Relaxed crystal structures

Li4As2O7 (P-1), relaxed in r2SCAN:
{"group": "P-1", "cell": {"a": 5.272, "b": 7.855, "c": 8.142, "alpha": 63.48, "beta": 89.63, "gamma": 89.53}, "sites": [["Li", "2i", 0.1827, 0.3669, 0.0193], ["Li", "2i", 0.1898, 0.5245, 0.5963], ["Li", "2i", 0.3113, 0.2375, 0.4552], ["Li", "2i", 0.3145, 0.8173, 0.7463], ["As", "2i", 0.1821, 0.945, 0.3235], ["As", "2i", 0.3193, 0.6512, 0.1756], ["O", "2i", 0.1303, 0.052, 0.6528], ["O", "2i", 0.1786, 0.4944, 0.3702], ["O", "2i", 0.1923, 0.6374, 0.9935], ["O", "2i", 0.2459, 0.8821, 0.1443], ["O", "2i", 0.3108, 0.1618, 0.2495], ["O", "2i", 0.3234, 0.7793, 0.5123], ["O", "2i", 0.3682, 0.3776, 0.814]]}

Li10Zn4O9 (P42/nmc), relaxed in r2SCAN:
{"group": "P4_2/nmc", "origin": 2, "cell": {"a": 9.666, "c": 4.624}, "sites": [["Li", "4d", 0.25, 0.25, 0.0794], ["Li", "16h", 0.0627, 0.1059, 0.5389], ["Zn", "8g", 0.25, 0.5883, 0.5184], ["O", "2a", 0.75, 0.25, 0.75], ["O", "8f", 0.5765, 0.4235, 0.25], ["O", "8g", 0.25, 0.0924, 0.3191]]}

Li10Zn4O9 (P42/nmc), relaxed in PBE0:
{"group": "P4_2/nmc", "origin": 2, "cell": {"a": 9.684, "c": 4.624}, "sites": [["Li", "4d", 0.25, 0.25, 0.0772], ["Li", "16h", 0.0628, 0.106, 0.5374], ["Zn", "8g", 0.25, 0.5876, 0.5173], ["O", "2a", 0.75, 0.25, 0.75], ["O", "8f", 0.5766, 0.4234, 0.25], ["O", "8g", 0.25, 0.0924, 0.3169]]}

LiNbO3 (R3c), relaxed in r2SCAN:
{"group": "R3c", "cell": {"a": 5.137, "c": 13.885}, "sites": [["Li", "6a", 0, 0, 0], ["Nb", "6a", 0, 0, 0.2178], ["O", "18b", 0.0448, 0.3436, 0.2808]]}

Mg3Ta2O8 (C2/c), relaxed in r2SCAN:
{"group": "C2/c", "cell": {"a": 8.896, "b": 8.405, "c": 9.479, "beta": 115.39}, "sites": [["Mg", "4e", 0, 0.244, 0.25], ["Mg", "8f", 0.1576, 0.4707, 0.994], ["Ta", "8f", 0.0821, 0.142, 0.6272], ["O", "8f", 0.0358, 0.1002, 0.105], ["O", "8f", 0.0579, 0.3624, 0.5819], ["O", "8f", 0.1488, 0.1424, 0.8548], ["O", "8f", 0.1966, 0.383, 0.3506]]}

Li10Mg4O9 (P42/nmc), relaxed in r2SCAN:
{"group": "P4_2/nmc", "origin": 2, "cell": {"a": 9.717, "c": 4.61}, "sites": [["Li", "4d", 0.25, 0.25, 0.078], ["Li", "16h", 0.0635, 0.1058, 0.5339], ["Mg", "8g", 0.25, 0.5873, 0.5142], ["O", "2a", 0.75, 0.25, 0.75], ["O", "8f", 0.5789, 0.4211, 0.25], ["O", "8g", 0.25, 0.0906, 0.317]]}
